Relaxed structures: amorphous As5S70Te20Se5

A learned potential made each cell by melting and quenching, and DFT then relaxed it at 0 K.

A cell of the glass, with its volume free (As6S71Se5Te20), relaxed in r2SCAN+rVV10:
102
Lattice="14.2251 0 0 0 14.2251 0 0 0 14.2251" pbc="T T T"
S 6.915 8.528 0.057
S 13.622 7.071 0.238
S 5.02 5.79 0.271
Te 12.986 9.243 0.352
Te 2.573 11.855 0.488
Te 8.282 14.106 0.77
S 3.59 7.137 0.877
S 0.902 2.991 1.019
Te 11.863 4.581 1.034
S 6.094 2.025 1.109
Te 3.629 2.888 1.083
S 5.666 11.299 1.141
S 7.438 3.471 1.428
S 1.803 9.829 1.531
S 10.099 12.679 1.608
S 10.909 2.395 1.724
S 8.045 8.658 1.77
S 6.323 13.036 1.916
S 2.483 6.229 2.373
S 1.234 0.219 2.564
Se 3.37 0.608 2.704
S 10.52 5.608 2.831
Te 0.015 4.009 2.923
S 12.551 9.387 2.9
Se 6.873 8.38 3.621
S 14.118 8.367 3.671
As 1.578 9.924 3.841
S 9.629 10.574 3.95
S 2.971 6.983 4.193
S 5.938 10.251 4.224
S 0.185 11.714 4.19
S 11.658 6.341 4.346
Te 0.472 1.335 4.595
S 3.676 3.248 4.626
Te 7.604 12.08 4.608
As 5.78 2.307 4.682
S 12.592 0.583 4.834
S 6.87 4.245 4.816
S 9.221 1.538 4.874
S 5.195 13.23 5.097
As 9.046 3.714 5.409
S 12.265 4.835 5.58
S 9.998 9.547 5.658
S 1.244 12.547 5.75
Te 0.656 5.248 5.891
Te 3.632 5.005 6.293
S 5.996 1.685 6.91
S 10.136 11.176 6.922
S 4.965 14.087 6.892
S 8.178 11.689 7.07
As 8.83 1.052 7.163
S 3.059 8.098 7.242
As 13.712 12.449 7.206
S 0.294 3.223 7.294
S 8.849 3.267 7.627
S 11.093 0.553 7.837
S 12.818 9.23 7.837
S 4.71 10.88 7.83
S 4.821 8.83 7.904
S 8.275 7.845 8.022
S 3.424 3.168 8.113
S 10.257 7.401 8.139
S 0.155 10.451 8.181
S 0.591 13.815 8.685
S 1.565 3.584 8.842
S 7.354 6.292 9.011
S 12.919 5.48 9.331
Te 1.592 7.583 9.252
S 3.433 11.451 9.319
S 10.474 0.285 9.815
S 8.495 0.694 9.866
S 11.702 3.94 9.884
Te 11.398 8.802 9.908
S 8.495 11.635 10.223
Te 10.936 11.889 10.347
S 13.789 13.485 10.418
Te 6.074 3.045 10.465
S 12.989 2.496 10.558
S 4.777 1.044 10.844
S 8.043 9.818 10.94
Te 3.48 7.21 11.142
Se 4.583 10.922 11.183
Se 13.396 6.465 11.291
As 0.704 11.607 11.305
Te 7.208 6.717 11.373
S 13.42 10.04 11.531
S 9.687 6.422 11.683
S 3.017 1.563 11.792
Te 8.272 2.64 12.069
Te 0.94 4.838 12.241
S 3.357 9.415 12.214
S 13.539 2.997 12.478
S 4.133 4.438 13.252
Te 7.147 10.75 13.316
S 0.58 12.482 13.467
S 3.139 0.993 13.73
Te 12.606 0.027 13.842
Se 10.034 7 13.757
S 10.572 9.132 13.811
S 8.006 4.345 13.86
S 10.634 1.547 14.122
S 11.145 12.281 14.144

A cell of the glass, with its volume free (As6S71Se5Te20), relaxed in r2SCAN+rVV10:
102
Lattice="14.2576 0 0 0 14.2576 0 0 0 14.2576" pbc="T T T"
As 13.824 10.899 0.036
Se 7.758 0.746 0.113
As 7.554 6.356 0.112
S 0.037 5.603 0.332
S 1.81 10.423 0.506
As 12.013 2.927 0.929
S 2.615 12.278 0.912
Te 1.385 1.727 1.266
Te 9.817 11.36 1.331
Se 4.393 5.316 1.467
S 7.566 4.554 1.614
S 8.088 7.971 1.705
S 10.864 4.671 1.905
S 6.53 0.553 2.004
S 1.02 5.139 2.111
S 2.546 6.443 2.068
Te 4.863 9.685 2.134
S 14.222 14.185 2.071
S 6.339 11.456 2.186
S 11.232 1.25 2.285
S 0.036 8.463 2.369
S 3.153 1.62 2.878
Te 12.033 11.414 3.047
Te 12.145 7.711 3.192
S 8.001 0.145 3.321
S 12.946 0.907 3.356
S 12.136 5.261 3.393
S 7.138 5.494 3.369
S 8.646 6.886 3.368
Se 1.398 8.996 4.01
Te 1.107 11.568 4.183
S 8.466 1.877 4.368
As 1.909 2.386 4.61
S 4.697 9.99 4.977
Te 6.385 11.516 5.176
S 11.024 11.796 5.248
S 1.422 0.303 5.382
S 10.357 13.696 5.439
S 6.757 2.154 5.474
S 0.248 6.61 5.857
S 5.083 13.586 5.867
S 3.658 2.827 6.031
Te 3.444 6.414 5.963
S 11.79 0.75 6.274
S 5.875 6.372 6.35
S 10.638 7.114 6.445
S 6.523 0.499 6.697
S 13.677 5.008 6.738
Te 9.021 8.939 6.732
Te 1.935 11.49 6.838
S 2.916 4.361 7.137
S 8.968 4.43 7.237
Te 0.567 0.989 7.673
S 6.765 10.895 7.697
Te 12.949 9.405 7.893
S 10.311 5.878 8.009
S 11.024 1.371 8.055
Te 13.886 12.257 8.119
S 5.378 9.506 8.153
S 10.345 10.385 8.153
As 6.344 7.385 8.308
Te 1.435 8.325 8.389
S 2.851 0.781 8.645
S 13.315 5.528 8.707
S 8.786 3.417 8.971
S 5.571 3.209 9.243
S 4.491 6.704 9.446
S 3.645 12.076 9.448
Se 1.042 6.015 9.527
S 11.445 0.069 9.591
S 7.199 4.207 10.014
Te 5.932 0.981 10.09
S 0.09 2.138 10.151
Te 11.218 8.854 10.242
S 2.574 13.751 10.176
S 1.296 9.682 10.443
S 8.847 8.018 10.579
Se 3.302 10.415 10.898
S 6.781 10.523 11.074
As 12.82 1.081 11.238
S 12.036 6.779 11.482
S 8.864 13.444 11.491
Te 5.536 6.574 11.646
S 11.696 3.028 11.835
S 8.328 9.399 11.923
S 5.156 1.54 12.302
S 14.154 12.052 12.328
S 10.523 12.452 12.257
Te 6.973 12.407 12.6
S 2.59 4.833 12.661
S 0.81 13.773 12.99
S 0.653 4.294 13.144
Te 3.724 8.073 13.102
S 9.322 5.792 13.217
S 13.532 9.012 13.23
S 6.759 2.362 13.264
S 2.757 13.204 13.356
S 10.588 2.48 13.459
Te 11.245 7.556 13.579
S 5.335 9.638 13.945
S 10.796 13.123 14.143
S 3.668 3.925 14.177

A cell of the glass, with its volume free (As6S71Se5Te20), relaxed in r2SCAN+rVV10:
102
Lattice="14.41 0 0 0 14.41 0 0 0 14.41" pbc="T T T"
Te 9.892 1.025 0.237
Te 3.227 3.237 0.159
S 9.577 10.94 0.287
As 6.972 8.408 0.486
S 12.471 12.324 0.643
S 4.749 7.82 0.655
S 0.041 12.484 0.733
S 3.182 13.104 0.808
S 6.487 4.919 1.085
S 4.704 1.575 1.206
S 8.322 14.149 1.301
Te 11.574 6.103 1.472
S 4.448 11.726 1.647
S 3.282 0.325 2.03
Te 1.039 6.093 2.125
S 11.438 1.096 2.344
S 6.651 9.696 2.375
S 5.091 5.093 2.547
Te 2.145 9.275 2.536
S 13.196 5.143 2.863
S 11.949 10.171 2.966
Te 8.935 4.314 3.05
Se 3.518 11.231 3.634
S 7.082 8.17 3.671
As 9.887 12.587 3.749
S 10.407 0.456 3.909
Se 7.602 2.374 3.998
Te 5.058 2.868 4.078
S 1.868 3.36 4.158
Te 11.362 8.096 4.174
S 11.937 11.704 4.312
S 0.657 9.008 4.447
S 5.739 13.58 4.382
S 3.197 6.48 4.724
Te 8.9 8.915 5.076
Te 10.511 4.773 5.286
S 6.915 12.162 5.295
S 3.94 8.069 5.644
S 8.797 12.873 5.745
S 5.326 0.622 5.759
Te 1.732 4.527 6.131
Te 2.013 9.9 6.205
Se 13.701 3.373 6.272
Te 4.885 4.683 6.272
S 0.251 11.814 6.607
Te 8.579 5.888 6.915
S 2.14 1.087 7.061
S 11.76 13.826 7.169
S 2.985 13.62 7.266
S 10.728 1.115 7.405
S 14.264 7.076 7.465
S 12.339 4.219 7.809
S 13.155 8.781 7.823
S 7.463 2.578 7.942
S 11.332 7.913 7.976
S 5.498 3.114 8.147
S 6.742 9.875 8.139
S 1.474 12.446 8.076
S 8.584 4.138 8.639
S 3.609 7.1 8.614
As 5.844 11.839 8.818
S 11.057 12.657 8.882
S 1.772 1.772 8.962
As 13.528 5.652 9.138
Te 5.906 6.576 9.132
S 14.212 1.322 9.332
S 11.023 1.367 9.469
S 11.621 6.793 9.707
S 6.86 8.685 9.831
S 9.943 14.056 9.831
S 5.444 0.397 10.034
S 4.152 10.917 10.208
S 2.665 6.63 10.408
S 7.381 12.108 10.437
Se 14.237 13.731 10.396
Se 3.026 13.812 10.848
S 14.314 7.89 11.037
S 1.934 8.387 11.145
As 13.091 9.883 11.234
S 6.734 13.967 11.215
S 0.412 11.151 11.853
S 4.083 12.044 11.856
S 8.908 3.438 12.075
S 2.257 0.82 12.333
S 3.606 2.42 12.337
Te 13.066 0.337 12.468
S 14.15 3.722 12.473
S 7.35 6.312 12.499
S 9.135 5.36 12.827
Te 9.771 9.378 12.801
S 1.304 4.979 12.865
S 6.729 9.843 13.146
S 11.734 12.892 13.121
S 12.157 9.122 13.167
As 5.618 4.933 13.338
S 4.332 6.831 13.332
S 8.029 2.39 13.562
Te 0.351 6.91 14.071
Te 7.519 12.047 14.11
S 13.344 3.211 14.321
S 11.521 4.064 14.338
Te 1.025 10.403 14.257
